Relaxed point defects in CuAlTe2 (I-42d)

Each is one defect in a periodic cell, named by the atoms that it adds and removes. Nearby atoms may have rearranged, and its site needn't be the most stable one. Unless it was free, the lattice is the bulk crystal's, which may come from another functional.

One Te vacancy (Al12Cu12Te23, charge -4), loosely relaxed in r2SCAN+rVV10:
47
Lattice="3.007 -9.021 -5.9775 3.007 9.021 -5.9775 9.021 -3.007 5.9775" pbc="T T T"
Al 8.427 0.162 -9.238
Cu 5.973 -2.932 -9.04
Te 4.465 -4.373 -7.554
Te 4.524 1.514 -7.512
Te 7.462 -1.603 -7.405
Al 5.922 -0.071 -5.961
Cu 9.032 -3.032 -5.948
Al 5.516 -6.17 -5.791
Cu 4.339 -8.29 -5.368
Te 7.513 -4.571 -4.597
Te 13.549 -4.402 -4.549
Te 10.465 -1.484 -4.486
Te 7.506 1.502 -4.497
Te 4.468 4.552 -4.527
Te 4.375 -1.536 -4.403
Cu 4.538 -6.647 -3.636
Cu 8.874 -6.055 -2.985
Al 5.989 -3.153 -3.023
Al 11.98 -3.027 -2.973
Cu 8.967 -0.001 -2.977
Al 5.94 3.004 -2.975
Cu 2.931 -0.005 -2.89
Te 4.444 -4.806 -1.714
Te 7.359 -7.603 -1.599
Te 10.422 -4.577 -1.502
Te 7.402 -1.474 -1.502
Te 10.503 1.482 -1.502
Te 7.532 4.554 -1.516
Te 10.671 -10.612 -1.353
Te 4.406 1.554 -1.447
Te 1.395 -1.246 -1.231
Al 9.01 -8.965 -0.093
Cu 6.027 -6.038 -0.058
Al 3.129 -2.956 -0.101
Cu 11.943 -6.036 0.016
Al 8.944 -2.996 0
Cu 5.854 -0.027 0.017
Cu 12.034 -0.02 -0.019
Al 9.001 3.009 0.051
Te 10.526 -7.564 1.531
Te 7.422 -4.514 1.504
Te 10.528 -1.497 1.491
Te 7.391 1.477 1.484
Te 4.446 -1.428 1.654
Al 9.141 -5.934 3.035
Cu 6.083 -2.902 3.034
Al 8.959 0.022 3.03

One Te vacancy (Al12Cu12Te23, charge +1, atomic moments summing to 0.5 μB), relaxed in r2SCAN+rVV10:
47
Lattice="3.007 -9.021 -5.9775 3.007 9.021 -5.9775 9.021 -3.007 5.9775" pbc="T T T"
Cu 5.986 -3.325 -8.835
Cu 5.635 3.341 -8.614
Al 9.988 -1.104 -8.063
Te 7.404 -1.573 -7.558
Te 4.481 1.453 -7.489
Te 4.327 -4.539 -7.277
Al 6.919 -4.824 -6.928
Cu 8.842 -3.166 -6.06
Al 6.015 -0.036 -5.953
Al 11.991 0.047 -5.934
Te 10.447 -1.62 -4.556
Te 7.677 1.436 -4.572
Te 4.501 4.436 -4.514
Te 13.6 -4.66 -4.378
Te 7.481 -4.632 -4.366
Te 4.424 -1.433 -4.422
Al 6.111 2.882 -3.097
Al 11.972 -3.09 -3.002
Al 5.998 -2.968 -3.007
Cu 9.08 -0.073 -3.032
Cu 3.002 0.135 -2.957
Cu 9.055 -6.104 -2.948
Te 10.538 1.445 -1.551
Te 10.505 -10.526 -1.479
Te 7.474 -7.538 -1.53
Te 4.545 -4.573 -1.486
Te 10.433 -4.553 -1.467
Te 1.527 -1.403 -1.5
Te 7.496 -1.395 -1.531
Te 4.491 1.633 -1.498
Te 7.528 4.512 -1.545
Cu 11.621 5.633 -0.278
Cu 12.034 -0.013 -0.057
Cu 6.049 0.13 -0.099
Cu 6.087 -5.996 -0.001
Al 3.009 -3.013 -0.016
Al 8.944 -2.958 0.002
Al 9.041 2.953 -0.009
Cu 11.972 -5.873 0.06
Te 4.438 -1.287 1.3
Te 10.539 -7.445 1.503
Te 7.362 -4.395 1.544
Te 10.573 -1.481 1.455
Te 7.466 1.499 1.487
Al 8.976 -5.916 2.975
Cu 5.792 -2.743 2.979
Al 9.042 -0.002 2.955
